Relaxed surfaces of ScVO4 (I41/amd)

Miller indices refer to the conventional cell with roughly a = 6.8 Å, c = 6.1 Å. A slab's termination, or an adsorbate's site, needn't be the most stable one. Unless it was free, the lattice is the bulk crystal's, which may come from another functional.

A (100) slab (64 O, 16 Sc and 16 V atoms), relaxed in r2SCAN:
96
Lattice="6.7808 0 0 0 12.2331 0 0 0 27.6871" pbc="T T F"
O 5.501 0.355 7.482
O 1.185 5.782 7.508
O 4.649 6.472 7.482
O 2.184 11.898 7.508
O 0.793 2.046 8.541
O 5.963 4.053 8.549
O 3.259 4.367 8.528
O 2.576 8.163 8.541
O 4.188 10.17 8.549
O 0.111 10.483 8.528
V 4.665 5.256 8.61
V 5.485 11.372 8.61
V 2.096 0.853 8.659
O 3.486 1.768 8.669
V 1.273 6.969 8.659
O 6.664 7.884 8.669
Sc 5.49 1.989 8.865
Sc 1.277 4.112 8.861
Sc 4.661 8.106 8.865
Sc 2.092 10.228 8.861
O 5.445 0.166 10.024
O 1.36 5.91 10.049
O 4.706 6.282 10.024
O 2.01 12.026 10.049
O 5.233 2.618 10.87
O 1.598 3.453 10.852
O 4.917 8.735 10.87
O 1.771 9.57 10.852
Sc 5.17 0.702 12.078
O 0.492 1.116 12.113
O 3.113 1.334 12.132
V 1.731 2.306 12.13
V 5.097 3.777 12.138
O 3.717 4.771 12.119
O 6.323 4.972 12.113
Sc 1.652 5.355 12.1
Sc 4.98 6.819 12.078
O 2.878 7.232 12.113
O 0.256 7.45 12.132
V 1.639 8.423 12.13
V 5.053 9.894 12.138
O 6.434 10.888 12.119
O 3.827 11.088 12.113
Sc 1.717 11.472 12.1
O 5.199 2.763 13.485
O 1.663 3.353 13.462
O 4.951 8.88 13.485
O 1.707 9.469 13.462
O 5.199 0.276 14.158
O 1.707 5.803 14.182
O 4.951 6.392 14.158
O 1.663 11.919 14.182
V 1.731 0.733 15.514
O 3.113 1.705 15.511
O 0.492 1.924 15.531
Sc 1.717 3.801 15.544
O 3.827 4.184 15.531
O 6.434 4.384 15.525
V 5.053 5.379 15.506
V 1.639 6.849 15.514
O 0.256 7.822 15.511
O 2.878 8.04 15.531
Sc 1.652 9.917 15.544
O 6.323 10.301 15.531
O 3.717 10.501 15.525
V 5.097 11.495 15.506
Sc 5.17 2.337 15.565
Sc 4.98 8.453 15.565
O 5.233 0.421 16.773
O 1.771 5.703 16.791
O 4.917 6.537 16.773
O 1.598 11.819 16.791
O 5.445 2.874 17.619
O 2.01 3.246 17.594
O 4.706 8.99 17.619
O 1.36 9.363 17.594
Sc 5.49 1.05 18.778
Sc 2.092 5.044 18.782
Sc 4.661 7.166 18.778
Sc 1.277 11.161 18.782
O 3.486 1.272 18.974
V 2.096 2.187 18.984
V 5.485 3.9 19.033
O 6.664 7.388 18.974
V 1.273 8.303 18.984
V 4.665 10.017 19.033
O 0.793 0.993 19.102
O 0.111 4.789 19.115
O 4.188 5.103 19.094
O 2.576 7.11 19.102
O 3.259 10.906 19.115
O 5.963 11.219 19.094
O 2.184 3.374 20.136
O 1.185 9.49 20.136
O 5.501 2.684 20.161
O 4.649 8.801 20.161

A (310) slab (40 O, 10 Sc and 10 V atoms), relaxed in r2SCAN:
60
Lattice="6.1165 0 0 -3.0583 10.7214 0 0 0 27.0309" pbc="T T F"
O 2.133 10.089 7.686
O 1.834 0.432 8.008
O 3.31 6.49 8.565
V -2.525 10.228 8.588
Sc 0.349 9.962 8.696
O -1.495 8.826 8.897
O 0.88 8.002 9.192
O 2.552 3.259 9.744
V 2.167 6.894 9.681
Sc -1.02 6.996 9.833
O 6.1 0.024 10.087
O 1.18 5.595 10.143
O -1.26 4.945 10.257
O 3.345 0.077 10.569
V 3.766 3.717 10.784
Sc 0.787 3.736 10.967
O 3.251 7.391 10.956
O 4.975 2.507 11.14
O 1.219 1.789 11.675
O -0.417 7.606 11.73
V 2.293 0.492 11.877
Sc 5.382 0.592 11.934
O 2.785 4.178 12.121
O -1.826 9.998 12.402
O 1.812 9.271 12.508
O 0.298 4.447 12.824
V 0.745 8.023 12.93
Sc 3.76 8.019 12.944
O 3.437 0.913 13.068
O 1.847 6.793 13.345
O 4.27 6.072 13.686
O 5.738 1.231 13.963
V -0.745 4.842 14.101
Sc 2.356 4.846 14.087
O -0.298 8.419 14.207
O 4.304 3.595 14.523
O 1.826 2.868 14.629
O 3.331 8.687 14.91
Sc 3.793 1.552 15.097
V 0.765 1.653 15.154
O 0.417 5.259 15.301
O 1.839 0.355 15.356
O 1.142 10.358 15.891
O 2.865 5.474 16.075
Sc -0.787 9.129 16.064
V 2.35 9.149 16.247
O -0.287 2.067 16.462
O 1.26 7.92 16.773
O 3.075 2.12 16.944
O -1.18 7.27 16.887
Sc 1.02 5.87 17.198
O -2.552 9.607 17.287
V 3.949 5.971 17.35
O -0.88 4.864 17.839
O 1.495 4.039 18.134
Sc -0.349 2.903 18.335
V 2.525 2.638 18.442
O 2.806 6.375 18.466
O 1.224 1.712 19.023
O 3.984 2.777 19.345
